Relaxed structures from a DFT study of the etch step (*N)2SiF2 + HF(g) → (*N)SiF3 + *NH (HF breaking the Si-N back bond; once the site has reacted with 1 HF; the site also has a dative bond to *NH2) on β-Si3N4(0001) with 6.0 NH2 and 6.0 NH per nm²

They can include metastable forms and reference structures, such as a clean host or a free molecule. Learned potentials proposed many of the starting structures, and made any amorphous part.

A slab (F3H45N68Si45), relaxed in r2SCAN+rVV10 with the first 60 atoms held:
161
Lattice="13.1581 0 0 -6.5791 11.3953 0 0 0 25" pbc="T T F"
H 10.907 0.976 6
H 6.859 1.361 6
H 1.971 1.461 6
H 4.328 4.775 6
H 0.28 5.159 6
H 8.55 5.26 6
H -2.251 8.573 6
H 6.859 8.958 6
H 1.971 9.058 6
H 4.546 1.866 6.36
H -0.657 2.727 6.36
H 9.269 3.005 6.359
H -2.033 5.664 6.36
H 5.922 6.525 6.36
H 2.689 6.803 6.359
H 4.546 9.463 6.36
H -0.657 10.323 6.36
H -3.89 10.602 6.359
N 8.772 0 7.197
Si 10.487 0.212 7.197
Si 7.731 1.379 7.197
Si 1.52 2.207 7.197
N -0.203 2.392 7.197
N 4.609 2.426 7.197
N 8.752 2.779 7.197
N 2.193 3.798 7.197
Si 3.908 4.011 7.197
Si 1.152 5.177 7.197
Si 8.099 6.006 7.197
N -1.97 6.225 7.197
N 6.376 6.191 7.197
N 2.173 6.577 7.197
N -4.386 7.597 7.197
Si -2.672 7.809 7.197
Si 7.731 8.975 7.197
Si 1.52 9.804 7.197
N -0.203 9.989 7.197
N 4.609 10.023 7.197
N -4.406 10.375 7.197
N 4.386 0 8.649
N 10.985 1.02 8.649
N 1.97 1.372 8.649
N 6.783 1.406 8.649
Si 5.059 1.591 8.649
Si -1.152 2.42 8.649
Si 9.251 3.586 8.649
N -2.193 3.799 8.649
N 4.406 4.818 8.649
N 0.203 5.205 8.649
N 8.549 5.171 8.649
Si -1.52 5.389 8.649
Si 5.427 6.218 8.649
Si 2.672 7.384 8.649
N 4.386 7.597 8.649
N -2.173 8.617 8.649
N 1.97 8.969 8.649
N 6.782 9.003 8.649
Si 5.059 9.188 8.649
Si -1.152 10.017 8.649
Si -3.908 11.183 8.649
Si 10.492 0.191 10.093
Si 7.742 1.375 10.095
Si 1.518 2.197 10.135
N -0.214 2.398 10.087
N 4.625 2.42 10.094
N 8.767 2.781 10.096
N 2.196 3.79 10.117
Si 3.911 4.002 10.099
Si 1.166 5.176 10.096
Si 8.086 6.013 10.099
N -1.953 6.219 10.093
N 6.362 6.191 10.093
N 2.173 6.589 10.094
N -4.385 7.6 10.119
Si -2.666 7.805 10.105
Si 7.74 8.99 10.101
Si 1.498 9.798 10.102
N -0.226 9.99 10.1
N 4.622 10.009 10.098
N -4.402 10.399 10.108
N 2.2 11.385 10.12
N 6.81 1.376 11.543
Si -1.196 2.42 11.488
Si 9.241 3.608 11.547
N 4.384 4.83 11.537
Si -1.491 5.396 11.546
Si 5.412 6.209 11.55
N 6.786 8.98 11.546
N 10.991 1.001 11.557
N 1.915 1.392 11.614
Si 5.096 1.601 11.552
N -2.193 3.81 11.632
N 0.224 5.169 11.554
N 8.538 5.18 11.552
Si 2.662 7.393 11.557
N -2.183 8.608 11.559
N 1.944 8.966 11.556
Si 5.076 9.176 11.556
Si -1.183 10.017 11.562
Si -3.931 11.222 11.581
N 4.378 0.023 11.661
N 4.379 7.598 11.652
N 4.726 2.548 12.923
N 8.754 2.72 12.922
N 6.412 6.182 12.937
N -2 6.263 12.92
N 2.165 6.52 12.941
N -0.172 10.01 12.945
N 4.571 10.044 12.949
N -4.472 10.313 12.929
Si 10.452 0.202 13.006
Si 7.723 1.363 13.015
N -0.199 2.409 12.953
Si 3.925 4.05 13.016
Si 1.172 5.139 13.014
Si 8.107 6.005 13.015
Si -2.688 7.826 13.035
Si 7.705 8.933 13.016
Si 1.52 9.794 13.016
N 2.179 11.387 13.148
Si 1.629 2.16 13.228
N 2.219 3.771 13.155
N 8.768 7.585 13.153
H -0.384 3.281 13.486
H -0.703 1.734 13.591
H 2.921 6.474 13.627
H 6.064 6.837 13.637
H 4.125 9.404 13.607
H -0.517 10.669 13.64
H 4.469 1.928 13.68
H -2.291 5.634 13.661
H 9.067 3.17 13.773
H -4.059 10.644 13.787
F 2.761 1.201 13.961
N 11.121 0.985 14.409
N 4.276 4.947 14.442
N 0.134 5.016 14.387
N 6.723 8.828 14.43
N 2.105 8.985 14.423
N 6.787 1.318 14.464
N 8.614 5.164 14.455
N -2.189 8.494 14.534
H -0.479 5.798 14.572
H 1.804 8.036 14.59
H -1.24 8.835 14.585
H 6.051 9.558 14.605
H 6.196 2.098 14.703
H 5.234 5.159 14.669
H 7.953 4.499 14.834
H 10.626 1.745 14.853
F 1.007 2.175 14.908
H -2.81 9.119 15.024
H 11.533 0.387 15.11
H 0.604 4.714 15.233
H 8.907 5.794 15.192
H 7.271 0.956 15.273
H 3.742 4.653 15.253
H 7.207 8.553 15.273
H 2.083 9.533 15.272
H 1.799 3.013 15.854
F 2.226 3.665 16.418

A slab (F3H45N68Si45), relaxed in r2SCAN+rVV10 with the first 60 atoms held:
161
Lattice="13.1581 0 0 -6.5791 11.3953 0 0 0 25" pbc="T T F"
H 10.907 0.976 6
H 6.859 1.361 6
H 1.971 1.461 6
H 4.328 4.775 6
H 0.28 5.159 6
H 8.55 5.26 6
H -2.251 8.573 6
H 6.859 8.958 6
H 1.971 9.058 6
H 4.546 1.866 6.36
H -0.657 2.727 6.36
H 9.269 3.005 6.359
H -2.033 5.664 6.36
H 5.922 6.525 6.36
H 2.689 6.803 6.359
H 4.546 9.463 6.36
H -0.657 10.323 6.36
H -3.89 10.602 6.359
N 8.772 0 7.197
Si 10.487 0.212 7.197
Si 7.731 1.379 7.197
Si 1.52 2.207 7.197
N -0.203 2.392 7.197
N 4.609 2.426 7.197
N 8.752 2.779 7.197
N 2.193 3.798 7.197
Si 3.908 4.011 7.197
Si 1.152 5.177 7.197
Si 8.099 6.006 7.197
N -1.97 6.225 7.197
N 6.376 6.191 7.197
N 2.173 6.577 7.197
N -4.386 7.597 7.197
Si -2.672 7.809 7.197
Si 7.731 8.975 7.197
Si 1.52 9.804 7.197
N -0.203 9.989 7.197
N 4.609 10.023 7.197
N -4.406 10.375 7.197
N 4.386 0 8.649
N 10.985 1.02 8.649
N 1.97 1.372 8.649
N 6.783 1.406 8.649
Si 5.059 1.591 8.649
Si -1.152 2.42 8.649
Si 9.251 3.586 8.649
N -2.193 3.799 8.649
N 4.406 4.818 8.649
N 0.203 5.205 8.649
N 8.549 5.171 8.649
Si -1.52 5.389 8.649
Si 5.427 6.218 8.649
Si 2.672 7.384 8.649
N 4.386 7.597 8.649
N -2.173 8.617 8.649
N 1.97 8.969 8.649
N 6.782 9.003 8.649
Si 5.059 9.188 8.649
Si -1.152 10.017 8.649
Si -3.908 11.183 8.649
Si 10.505 0.194 10.105
Si 7.748 1.376 10.094
Si 1.511 2.191 10.136
N -0.22 2.407 10.099
N 4.625 2.423 10.088
N 8.76 2.786 10.091
N 2.189 3.785 10.148
Si 3.909 4.002 10.103
Si 1.159 5.178 10.101
Si 8.074 6.011 10.098
N -1.953 6.228 10.083
N 6.348 6.178 10.1
N 2.173 6.585 10.092
N 8.769 7.595 10.115
Si -2.67 7.809 10.102
Si 7.739 8.985 10.1
Si 1.507 9.798 10.105
N -0.215 9.991 10.093
N 4.627 10.009 10.098
N -4.387 10.382 10.099
N 2.209 11.387 10.131
N 6.82 1.398 11.545
Si 5.106 1.604 11.54
Si -1.222 2.455 11.495
Si 9.214 3.619 11.542
Si -1.511 5.414 11.541
N -2.178 8.613 11.549
N 6.799 8.997 11.55
N 4.402 0.026 11.629
N 11.014 1.006 11.573
N 1.903 1.346 11.605
N 10.93 3.834 11.607
N 4.354 4.812 11.562
N 0.212 5.181 11.558
N 8.507 5.182 11.551
Si 5.398 6.193 11.564
Si 2.668 7.389 11.555
N 4.383 7.594 11.648
N 1.949 8.962 11.558
Si 5.086 9.173 11.555
Si -1.167 10.013 11.555
Si -3.893 11.187 11.563
N 4.684 2.518 12.908
N 8.745 2.729 12.922
N 6.405 6.202 12.946
N -2.026 6.275 12.912
N 2.191 6.48 12.925
N -0.155 10.018 12.933
N 4.577 10.042 12.935
N -4.341 10.274 12.927
Si 10.475 0.2 13.028
Si 7.727 1.361 13.018
N -0.267 2.601 12.987
Si 3.869 4.002 13.032
Si 1.147 5.142 13.025
Si 8.102 6.012 13.018
Si -2.699 7.845 13.032
Si 7.731 8.963 13.017
Si 1.536 9.798 13.021
N 8.759 7.592 13.144
Si 1.505 1.972 13.191
N 2.195 11.393 13.17
N 2.127 3.698 13.293
H -0.398 3.545 13.386
H 4.406 1.883 13.646
H -2.395 5.645 13.62
H 2.939 6.449 13.62
H 6.065 6.878 13.629
H 4.185 9.407 13.63
H -0.516 10.655 13.64
H -0.846 2.052 13.652
H 9.342 2.938 13.712
H -4.196 10.783 13.789
F 0.652 0.762 14.018
F 2.741 1.457 14.193
N 6.767 1.307 14.45
N 4.295 4.924 14.423
N 0.089 5.125 14.383
N 8.663 5.187 14.434
N 6.752 8.91 14.433
N 2.102 8.966 14.419
N 11.03 1.016 14.456
H 5.271 5.158 14.528
H -0.561 5.891 14.482
N -2.17 8.491 14.533
H 1.794 8.018 14.579
H -1.188 8.728 14.57
H 6.141 9.695 14.602
H 6.165 2.083 14.679
H 8.168 4.356 14.722
H 11.858 0.647 14.905
H -2.703 9.259 14.916
H 2.131 3.66 14.957
H 10.341 1.277 15.144
H 8.811 5.802 15.223
H 7.219 0.929 15.269
H 3.871 4.656 15.301
H 0.49 4.84 15.267
H 7.259 8.661 15.271
H 2.115 9.5 15.275
F 2.076 3.703 15.935

A slab (F3H45N68Si45), relaxed in r2SCAN+rVV10 with the first 60 atoms held:
161
Lattice="13.1581 0 0 -6.5791 11.3953 0 0 0 25" pbc="T T F"
H 10.907 0.976 6
H 6.859 1.361 6
H 1.971 1.461 6
H 4.328 4.775 6
H 0.28 5.159 6
H 8.55 5.26 6
H -2.251 8.573 6
H 6.859 8.958 6
H 1.971 9.058 6
H 4.546 1.866 6.36
H -0.657 2.727 6.36
H 9.269 3.005 6.359
H -2.033 5.664 6.36
H 5.922 6.525 6.36
H 2.689 6.803 6.359
H 4.546 9.463 6.36
H -0.657 10.323 6.36
H -3.89 10.602 6.359
N 8.772 0 7.197
Si 10.487 0.212 7.197
Si 7.731 1.379 7.197
Si 1.52 2.207 7.197
N -0.203 2.392 7.197
N 4.609 2.426 7.197
N 8.752 2.779 7.197
N 2.193 3.798 7.197
Si 3.908 4.011 7.197
Si 1.152 5.177 7.197
Si 8.099 6.006 7.197
N -1.97 6.225 7.197
N 6.376 6.191 7.197
N 2.173 6.577 7.197
N -4.386 7.597 7.197
Si -2.672 7.809 7.197
Si 7.731 8.975 7.197
Si 1.52 9.804 7.197
N -0.203 9.989 7.197
N 4.609 10.023 7.197
N -4.406 10.375 7.197
N 4.386 0 8.649
N 10.985 1.02 8.649
N 1.97 1.372 8.649
N 6.783 1.406 8.649
Si 5.059 1.591 8.649
Si -1.152 2.42 8.649
Si 9.251 3.586 8.649
N -2.193 3.799 8.649
N 4.406 4.818 8.649
N 0.203 5.205 8.649
N 8.549 5.171 8.649
Si -1.52 5.389 8.649
Si 5.427 6.218 8.649
Si 2.672 7.384 8.649
N 4.386 7.597 8.649
N -2.173 8.617 8.649
N 1.97 8.969 8.649
N 6.782 9.003 8.649
Si 5.059 9.188 8.649
Si -1.152 10.017 8.649
Si -3.908 11.183 8.649
Si 10.505 0.194 10.105
Si 7.748 1.376 10.094
Si 1.51 2.191 10.136
N -0.22 2.407 10.098
N 4.625 2.424 10.088
N 8.76 2.785 10.091
N 2.189 3.785 10.148
Si 3.909 4.002 10.103
Si 1.159 5.178 10.101
Si 8.074 6.012 10.098
N -1.953 6.228 10.084
N 6.348 6.178 10.1
N 2.173 6.585 10.092
N 8.769 7.595 10.115
Si -2.67 7.809 10.102
Si 7.739 8.985 10.1
Si 1.506 9.798 10.105
N -0.215 9.991 10.093
N 4.627 10.009 10.098
N -4.387 10.382 10.099
N 2.209 11.387 10.13
N 6.82 1.396 11.544
Si 5.107 1.605 11.54
Si -1.222 2.455 11.495
Si 9.214 3.619 11.542
Si -1.511 5.414 11.542
N -2.178 8.613 11.549
N 6.799 8.997 11.549
N 4.401 0.027 11.63
N 11.013 1.006 11.573
N 1.903 1.346 11.605
N 10.93 3.834 11.607
N 4.354 4.813 11.562
N 0.212 5.18 11.558
N 8.508 5.182 11.55
Si 5.398 6.193 11.563
Si 2.668 7.389 11.555
N 4.383 7.594 11.647
N 1.948 8.962 11.559
Si 5.086 9.173 11.555
Si -1.168 10.013 11.555
Si -3.893 11.188 11.563
N 4.692 2.522 12.908
N 8.743 2.73 12.922
N 6.405 6.201 12.945
N -2.025 6.275 12.912
N 2.191 6.48 12.925
N -0.156 10.018 12.934
N 4.577 10.042 12.935
N -4.345 10.275 12.927
Si 10.475 0.2 13.028
Si 7.727 1.36 13.018
N -0.265 2.6 12.985
Si 3.871 4.004 13.033
Si 1.148 5.141 13.025
Si 8.102 6.013 13.018
Si -2.699 7.845 13.032
Si 7.73 8.963 13.018
Si 1.536 9.798 13.021
N 8.758 7.593 13.144
Si 1.509 1.973 13.192
N 2.196 11.393 13.17
N 2.13 3.697 13.294
H -0.397 3.544 13.384
H 4.418 1.888 13.648
H -2.393 5.646 13.621
H 2.939 6.449 13.62
H 6.064 6.875 13.63
H 4.187 9.407 13.63
H -0.516 10.656 13.64
H -0.842 2.051 13.651
H 9.342 2.936 13.711
H -4.196 10.784 13.789
F 0.658 0.77 14.031
F 2.751 1.454 14.185
N 4.295 4.925 14.424
N 0.09 5.124 14.383
N 8.663 5.188 14.434
N 6.751 8.909 14.434
N 2.103 8.965 14.419
N 11.03 1.016 14.456
N 6.769 1.305 14.451
H 5.271 5.157 14.533
H -0.559 5.891 14.483
N -2.173 8.493 14.533
H 1.793 8.018 14.577
H -1.194 8.741 14.571
H 6.141 9.695 14.603
H 6.173 2.084 14.684
H 8.169 4.357 14.723
H 11.859 0.648 14.904
H -2.716 9.251 14.921
H 2.132 3.658 14.957
H 10.339 1.27 15.146
H 8.811 5.804 15.223
H 7.226 0.927 15.269
H 3.867 4.659 15.301
H 0.49 4.837 15.266
H 7.259 8.66 15.272
H 2.112 9.499 15.276
F 2.076 3.699 15.935

A slab (F3H45N68Si45), relaxed in r2SCAN+rVV10 with the first 60 atoms held:
161
Lattice="13.1581 0 0 -6.5791 11.3953 0 0 0 25" pbc="T T F"
H 10.907 0.976 6
H 6.859 1.361 6
H 1.971 1.461 6
H 4.328 4.775 6
H 0.28 5.159 6
H 8.55 5.26 6
H -2.251 8.573 6
H 6.859 8.958 6
H 1.971 9.058 6
H 4.546 1.866 6.36
H -0.657 2.727 6.36
H 9.269 3.005 6.359
H -2.033 5.664 6.36
H 5.922 6.525 6.36
H 2.689 6.803 6.359
H 4.546 9.463 6.36
H -0.657 10.323 6.36
H -3.89 10.602 6.359
N 8.772 0 7.197
Si 10.487 0.212 7.197
Si 7.731 1.379 7.197
Si 1.52 2.207 7.197
N -0.203 2.392 7.197
N 4.609 2.426 7.197
N 8.752 2.779 7.197
N 2.193 3.798 7.197
Si 3.908 4.011 7.197
Si 1.152 5.177 7.197
Si 8.099 6.006 7.197
N -1.97 6.225 7.197
N 6.376 6.191 7.197
N 2.173 6.577 7.197
N -4.386 7.597 7.197
Si -2.672 7.809 7.197
Si 7.731 8.975 7.197
Si 1.52 9.804 7.197
N -0.203 9.989 7.197
N 4.609 10.023 7.197
N -4.406 10.375 7.197
N 4.386 0 8.649
N 10.985 1.02 8.649
N 1.97 1.372 8.649
N 6.783 1.406 8.649
Si 5.059 1.591 8.649
Si -1.152 2.42 8.649
Si 9.251 3.586 8.649
N -2.193 3.799 8.649
N 4.406 4.818 8.649
N 0.203 5.205 8.649
N 8.549 5.171 8.649
Si -1.52 5.389 8.649
Si 5.427 6.218 8.649
Si 2.672 7.384 8.649
N 4.386 7.597 8.649
N -2.173 8.617 8.649
N 1.97 8.969 8.649
N 6.782 9.003 8.649
Si 5.059 9.188 8.649
Si -1.152 10.017 8.649
Si -3.908 11.183 8.649
Si 10.492 0.19 10.094
Si 7.742 1.375 10.095
Si 1.519 2.197 10.136
N -0.214 2.399 10.087
N 4.625 2.419 10.094
N 8.767 2.781 10.096
N 2.197 3.791 10.118
Si 3.912 4.001 10.098
Si 1.166 5.177 10.095
Si 8.086 6.013 10.098
N -1.951 6.219 10.093
N 6.361 6.19 10.093
N 2.173 6.59 10.095
N -4.383 7.599 10.116
Si -2.665 7.805 10.105
Si 7.74 8.989 10.101
Si 1.498 9.799 10.103
N -0.226 9.991 10.1
N 4.622 10.009 10.097
N -4.404 10.4 10.109
N 2.199 11.385 10.12
N 6.809 1.38 11.544
Si -1.2 2.417 11.485
Si 9.24 3.608 11.546
N 4.387 4.828 11.538
N 8.536 5.179 11.549
Si -1.491 5.396 11.548
N 6.787 8.97 11.542
N 10.989 1 11.556
N 1.916 1.396 11.618
Si 5.094 1.598 11.552
N -2.194 3.809 11.633
N 0.225 5.168 11.553
Si 5.413 6.211 11.551
Si 2.66 7.396 11.558
N -2.182 8.608 11.559
N 1.945 8.969 11.556
Si 5.078 9.176 11.556
Si -1.182 10.016 11.563
Si -3.934 11.222 11.584
N 4.376 0.021 11.663
N 4.378 7.597 11.654
N 4.71 2.538 12.925
N 8.748 2.723 12.92
N 6.412 6.186 12.94
N -1.993 6.266 12.922
N 2.155 6.526 12.943
N -0.168 10.011 12.944
N 4.587 10.05 12.943
N -4.477 10.312 12.928
Si 10.46 0.2 13.014
Si 7.725 1.36 13.014
N -0.203 2.41 12.952
Si 3.921 4.045 13.009
Si 1.168 5.142 13.013
Si 8.109 6.003 13.013
Si -2.688 7.826 13.035
Si 7.702 8.93 13.017
Si 1.526 9.796 13.02
N 8.768 7.582 13.147
N 2.184 11.389 13.149
Si 1.62 2.167 13.23
N 2.217 3.776 13.162
H -0.391 3.291 13.468
H -0.735 1.753 13.593
H 2.904 6.497 13.635
H 6.074 6.857 13.63
H 4.212 9.413 13.643
H -0.514 10.667 13.64
H 4.446 1.915 13.677
H -2.289 5.638 13.661
H 9.114 3.133 13.769
H -4.078 10.642 13.794
F 2.723 1.196 13.982
N 11.114 0.987 14.413
N 4.292 4.949 14.432
N 0.133 4.998 14.384
N 6.729 8.821 14.439
N 2.101 8.989 14.43
N 6.785 1.315 14.461
N 8.626 5.166 14.452
N -2.196 8.5 14.534
H 5.253 5.173 14.634
H -0.473 5.765 14.634
H 1.777 8.053 14.619
H -1.253 8.857 14.586
H 6.194 2.098 14.693
H 6.192 9.64 14.685
H 7.991 4.466 14.813
H 10.584 1.696 14.898
F 0.998 2.229 14.93
H -2.831 9.106 15.03
H 11.645 0.433 15.076
H 0.531 4.536 15.19
H 8.877 5.803 15.198
H 7.264 8.529 15.247
H 7.267 0.957 15.273
H 3.788 4.66 15.259
H 2.125 9.551 15.269
H 0.647 0.968 15.646
F 0.315 0.153 16.038

A slab (F3H45N68Si45), relaxed in r2SCAN+rVV10 with the first 60 atoms held:
161
Lattice="13.1581 0 0 -6.5791 11.3953 0 0 0 25" pbc="T T F"
H 10.907 0.976 6
H 6.859 1.361 6
H 1.971 1.461 6
H 4.328 4.775 6
H 0.28 5.159 6
H 8.55 5.26 6
H -2.251 8.573 6
H 6.859 8.958 6
H 1.971 9.058 6
H 4.546 1.866 6.36
H -0.657 2.727 6.36
H 9.269 3.005 6.359
H -2.033 5.664 6.36
H 5.922 6.525 6.36
H 2.689 6.803 6.359
H 4.546 9.463 6.36
H -0.657 10.323 6.36
H -3.89 10.602 6.359
N 8.772 0 7.197
Si 10.487 0.212 7.197
Si 7.731 1.379 7.197
Si 1.52 2.207 7.197
N -0.203 2.392 7.197
N 4.609 2.426 7.197
N 8.752 2.779 7.197
N 2.193 3.798 7.197
Si 3.908 4.011 7.197
Si 1.152 5.177 7.197
Si 8.099 6.006 7.197
N -1.97 6.225 7.197
N 6.376 6.191 7.197
N 2.173 6.577 7.197
N -4.386 7.597 7.197
Si -2.672 7.809 7.197
Si 7.731 8.975 7.197
Si 1.52 9.804 7.197
N -0.203 9.989 7.197
N 4.609 10.023 7.197
N -4.406 10.375 7.197
N 4.386 0 8.649
N 10.985 1.02 8.649
N 1.97 1.372 8.649
N 6.783 1.406 8.649
Si 5.059 1.591 8.649
Si -1.152 2.42 8.649
Si 9.251 3.586 8.649
N -2.193 3.799 8.649
N 4.406 4.818 8.649
N 0.203 5.205 8.649
N 8.549 5.171 8.649
Si -1.52 5.389 8.649
Si 5.427 6.218 8.649
Si 2.672 7.384 8.649
N 4.386 7.597 8.649
N -2.173 8.617 8.649
N 1.97 8.969 8.649
N 6.782 9.003 8.649
Si 5.059 9.188 8.649
Si -1.152 10.017 8.649
Si -3.908 11.183 8.649
N 8.79 0.004 10.14
Si 10.511 0.204 10.115
Si 7.744 1.386 10.098
Si 1.506 2.205 10.114
N -0.224 2.412 10.119
N 4.607 2.416 10.087
N 8.761 2.789 10.093
N 2.19 3.785 10.147
Si 3.907 4.004 10.108
Si 1.154 5.182 10.11
Si 8.067 6.002 10.101
N -1.958 6.233 10.077
N 6.341 6.168 10.105
N 2.175 6.585 10.09
N 8.764 7.581 10.116
Si -2.678 7.81 10.097
Si 7.74 8.969 10.095
Si 1.514 9.806 10.103
N -0.209 9.994 10.089
N 4.627 10.014 10.098
N -4.357 10.337 10.083
N 1.821 1.249 11.544
Si 5.094 1.61 11.544
Si -1.21 2.479 11.539
Si 9.216 3.624 11.546
Si -1.513 5.43 11.537
Si 2.672 7.396 11.548
N -2.19 8.624 11.544
N 6.799 9.005 11.546
Si -1.158 10.007 11.548
Si -3.855 11.141 11.545
N 4.414 0.023 11.614
N 11.039 1.009 11.594
N 6.81 1.427 11.551
N 10.927 3.849 11.599
N 4.347 4.796 11.579
N 0.206 5.206 11.563
N 8.499 5.18 11.556
Si 5.391 6.177 11.573
N 4.387 7.59 11.64
N 1.956 8.971 11.554
Si 5.085 9.168 11.551
H 0.907 0.852 11.778
N 4.558 2.466 12.903
N 8.755 2.728 12.924
N -2.038 6.29 12.899
N 2.198 6.507 12.919
N -0.153 10.02 12.928
N 4.573 10.035 12.932
N -4.343 10.284 12.932
Si 10.474 0.193 13.04
Si 7.725 1.368 13.021
Si 3.793 3.985 13.041
Si 1.133 5.187 13.048
Si 8.098 6.016 13.022
N 6.4 6.193 12.953
Si -2.707 7.855 13.03
Si 7.727 8.969 13.018
Si 1.538 9.801 13.019
N -0.372 2.676 13.12
N 8.751 7.6 13.142
N 8.771 0.004 13.173
N 2.077 3.757 13.297
H -0.572 3.642 13.419
H 4.196 1.817 13.592
H -2.353 5.665 13.635
H 2.943 6.469 13.615
H 4.192 9.399 13.631
H -0.51 10.666 13.629
H -1.031 2.158 13.744
H 9.347 2.938 13.717
H 6.045 6.846 13.65
H -4.334 10.881 13.751
F 0.658 0.756 14.028
Si 1.312 2.3 13.973
N 6.732 1.318 14.425
N 4.272 4.891 14.434
N 8.661 5.193 14.438
N 0.086 5.277 14.405
N 6.752 8.931 14.436
N 2.099 8.972 14.422
N 11.003 0.982 14.492
H -0.511 6.076 14.542
N -2.176 8.506 14.528
F 2.706 1.622 14.558
H 6.049 2.047 14.574
H 5.257 5.063 14.575
H 1.795 8.02 14.572
H -1.194 8.748 14.554
H 6.138 9.714 14.604
H 8.159 4.367 14.73
H 11.862 0.664 14.923
H -2.707 9.287 14.887
H 10.306 1.182 15.192
H 8.821 5.808 15.226
H 7.164 1.016 15.285
H 3.816 4.606 15.29
H 0.377 4.832 15.261
H 7.263 8.686 15.273
H 2.083 9.506 15.279
F 0.744 2.787 15.421
